Relaxed point defects in Fe2VSi (Fm-3m)

Each is one defect in a periodic cell, named by the atoms that it adds and removes. Nearby atoms may have rearranged, and its site needn't be the most stable one. Unless it was free, the lattice is the bulk crystal's, which may come from another functional.

One interstitial C atom (CFe32Si16V16), relaxed in r2SCAN with the lattice free:
65
Lattice="5.7776 5.7042 -5.4901 5.7776 5.7041 5.4902 5.7777 -5.7041 5.4902" pbc="T T T"
Si 5.791 2.878 -2.77
Fe 1.451 1.41 -1.354
Fe 7.223 1.444 -1.388
Fe 4.4 1.46 -1.396
Fe 10.053 1.455 -1.395
Fe 7.225 4.295 -1.39
Fe 7.225 7.11 -1.39
Si 2.919 2.867 -0.006
V 5.799 2.876 -0.006
Si 8.65 2.875 -0.006
V 11.52 2.884 -0.006
Si 5.778 5.702 -0.006
V 8.674 5.702 -0.006
Si 8.65 8.53 -0.006
V 11.52 8.521 -0.006
Fe 1.451 1.41 1.341
Fe 7.223 1.444 1.375
Fe 4.4 1.46 1.383
Fe 10.053 1.455 1.382
Fe 7.225 4.295 1.377
Fe 10.12 4.281 1.367
Fe 7.225 7.11 1.378
Fe 10.12 7.124 1.367
Si 2.923 -0.002 2.742
V 5.801 -0.002 2.75
Si 8.65 -0.002 2.746
V 2.881 2.83 2.722
Si 11.568 2.823 2.72
Si 8.701 5.702 2.735
V 11.578 5.702 2.727
Si 14.428 5.702 2.731
V 11.513 -0.002 2.76
Si 5.791 2.878 2.757
V 8.658 2.871 2.755
V 8.658 8.534 2.755
Fe 4.342 -1.424 4.111
Fe 7.224 -1.437 4.117
Fe 10.112 -1.42 4.11
Fe 4.342 1.42 4.111
Fe 7.224 1.434 4.117
Fe 10.112 1.416 4.11
Fe 10.177 4.241 4.094
Fe 15.83 4.246 4.095
Fe 7.228 4.29 4.136
Fe 13 4.257 4.102
Si 5.785 -0.002 5.484
V 8.658 -0.002 5.484
Si 8.697 2.834 5.484
V 11.576 2.824 5.484
C 7.173 5.702 5.484
V 9.005 5.702 5.484
Si 11.623 5.702 5.484
V 14.345 5.702 5.484
Si 16.93 5.702 5.484
Fe 7.228 4.29 6.831
Fe 7.224 -1.437 6.85
Fe 10.112 -1.42 6.857
Fe 7.224 1.434 6.85
Fe 10.112 1.416 6.857
Fe 10.177 4.241 6.873
Fe 15.83 4.246 6.872
Fe 13 4.257 6.866
V 11.513 -0.002 8.207
Si 11.568 2.823 8.247
V 8.658 2.871 8.212
